Relaxed structures from a DFT study of a single Au adatom on one layer of pseudomorphic Au on W(110)

They can include metastable forms and reference structures, such as a clean host or a free molecule. Learned potentials proposed many of the starting structures, and made any amorphous part.

A clean slab (Au16W48), relaxed in r2SCAN+rVV10 with the first 32 atoms held:
64
Lattice="10.9521 0 0 -3.6507 10.3257 0 0 0 22.2" pbc="T T F"
W 0 0 2
W 2.738 0 2
W 5.476 0 2
W 8.214 0 2
W -0.913 2.581 2
W 1.825 2.581 2
W 4.563 2.581 2
W 7.301 2.581 2
W -1.825 5.163 2
W 0.913 5.163 2
W 3.651 5.163 2
W 6.389 5.163 2
W -2.738 7.744 2
W 0 7.744 2
W 2.738 7.744 2
W 5.476 7.744 2
W 0.913 1.291 4.236
W 3.651 1.291 4.236
W 6.389 1.291 4.236
W 9.127 1.291 4.236
W 0 3.872 4.236
W 2.738 3.872 4.236
W 5.476 3.872 4.236
W 8.214 3.872 4.236
W -0.913 6.454 4.236
W 1.825 6.454 4.236
W 4.563 6.454 4.236
W 7.301 6.454 4.236
W -1.825 9.035 4.236
W 0.913 9.035 4.236
W 3.651 9.035 4.236
W 6.389 9.035 4.236
W 2.725 0.009 6.426
W 5.463 0.009 6.426
W 8.201 0.009 6.426
W 10.939 0.009 6.426
W 1.812 2.591 6.426
W 4.55 2.591 6.426
W 7.288 2.591 6.426
W 10.026 2.591 6.426
W 0.9 5.172 6.426
W 3.638 5.172 6.426
W 6.376 5.172 6.426
W 9.114 5.172 6.426
W -0.013 7.753 6.426
W 2.725 7.753 6.426
W 5.463 7.753 6.426
W 8.201 7.753 6.426
Au 1.325 0.999 8.745
Au 4.063 0.999 8.745
Au 6.801 0.999 8.745
Au 9.539 0.999 8.745
Au 0.412 3.58 8.745
Au 3.15 3.58 8.745
Au 5.888 3.58 8.745
Au 8.626 3.58 8.745
Au -0.5 6.162 8.745
Au 2.238 6.162 8.745
Au 4.976 6.162 8.745
Au 7.714 6.162 8.745
Au -1.413 8.743 8.745
Au 1.325 8.743 8.745
Au 4.063 8.743 8.745
Au 6.801 8.743 8.745

A clean slab (Au16W48), relaxed in PBEsol with the first 32 atoms held:
64
Lattice="10.9275 0 0 -3.6425 10.3025 0 0 0 22.1501" pbc="T T F"
W 0 0 1.995
W 2.732 0 1.995
W 5.464 0 1.995
W 8.195 0 1.995
W -0.911 2.576 1.995
W 1.821 2.576 1.995
W 4.553 2.576 1.995
W 7.285 2.576 1.995
W -1.821 5.151 1.995
W 0.911 5.151 1.995
W 3.642 5.151 1.995
W 6.374 5.151 1.995
W -2.732 7.727 1.995
W 0 7.727 1.995
W 2.732 7.727 1.995
W 5.464 7.727 1.995
W 0.911 1.288 4.226
W 3.643 1.288 4.226
W 6.374 1.288 4.226
W 9.106 1.288 4.226
W 0 3.863 4.226
W 2.732 3.863 4.226
W 5.464 3.863 4.226
W 8.196 3.863 4.226
W -0.911 6.439 4.226
W 1.821 6.439 4.226
W 4.553 6.439 4.226
W 7.285 6.439 4.226
W -1.821 9.015 4.226
W 0.911 9.015 4.226
W 3.643 9.015 4.226
W 6.374 9.015 4.226
W 2.717 0.01 6.411
W 5.449 0.01 6.411
W 8.181 0.01 6.411
W 10.913 0.01 6.411
W 1.807 2.586 6.411
W 4.539 2.586 6.411
W 7.27 2.586 6.411
W 10.002 2.586 6.411
W 0.896 5.162 6.411
W 3.628 5.162 6.411
W 6.36 5.162 6.411
W 9.092 5.162 6.411
W -0.015 7.737 6.411
W 2.717 7.737 6.411
W 5.449 7.737 6.411
W 8.181 7.737 6.411
Au 1.335 0.988 8.714
Au 4.067 0.988 8.714
Au 6.799 0.988 8.714
Au 9.53 0.988 8.714
Au 0.424 3.563 8.714
Au 3.156 3.563 8.714
Au 5.888 3.563 8.714
Au 8.62 3.563 8.714
Au -0.486 6.139 8.714
Au 2.246 6.139 8.714
Au 4.977 6.139 8.714
Au 7.709 6.139 8.714
Au -1.397 8.715 8.714
Au 1.335 8.715 8.714
Au 4.067 8.715 8.714
Au 6.799 8.715 8.714

A clean slab (Au16W48), relaxed in RPBE with the first 32 atoms held:
64
Lattice="11.0765 0 0 -3.6922 10.443 0 0 0 22.4522" pbc="T T F"
W 0 0 2.023
W 2.769 0 2.023
W 5.538 0 2.023
W 8.307 0 2.023
W -0.923 2.611 2.023
W 1.846 2.611 2.023
W 4.615 2.611 2.023
W 7.384 2.611 2.023
W -1.846 5.221 2.023
W 0.923 5.221 2.023
W 3.692 5.221 2.023
W 6.461 5.221 2.023
W -2.769 7.832 2.023
W 0 7.832 2.023
W 2.769 7.832 2.023
W 5.538 7.832 2.023
W 0.923 1.305 4.284
W 3.692 1.305 4.284
W 6.461 1.305 4.284
W 9.23 1.305 4.284
W 0 3.916 4.284
W 2.769 3.916 4.284
W 5.538 3.916 4.284
W 8.307 3.916 4.284
W -0.923 6.527 4.284
W 1.846 6.527 4.284
W 4.615 6.527 4.284
W 7.384 6.527 4.284
W -1.846 9.138 4.284
W 0.923 9.138 4.284
W 3.692 9.138 4.284
W 6.461 9.138 4.284
W 2.755 0.01 6.495
W 5.524 0.01 6.495
W 8.294 0.01 6.495
W 11.063 0.01 6.495
W 1.832 2.62 6.495
W 4.601 2.62 6.495
W 7.371 2.62 6.495
W 10.14 2.62 6.495
W 0.909 5.231 6.495
W 3.678 5.231 6.495
W 6.447 5.231 6.495
W 9.217 5.231 6.495
W -0.014 7.842 6.495
W 2.755 7.842 6.495
W 5.524 7.842 6.495
W 8.294 7.842 6.495
Au 1.36 0.996 8.871
Au 4.129 0.996 8.871
Au 6.899 0.996 8.871
Au 9.668 0.996 8.871
Au 0.437 3.607 8.871
Au 3.206 3.607 8.871
Au 5.976 3.607 8.871
Au 8.745 3.607 8.871
Au -0.486 6.218 8.871
Au 2.283 6.218 8.871
Au 5.053 6.218 8.871
Au 7.822 6.218 8.871
Au -1.409 8.828 8.871
Au 1.36 8.828 8.871
Au 4.129 8.828 8.871
Au 6.899 8.828 8.871
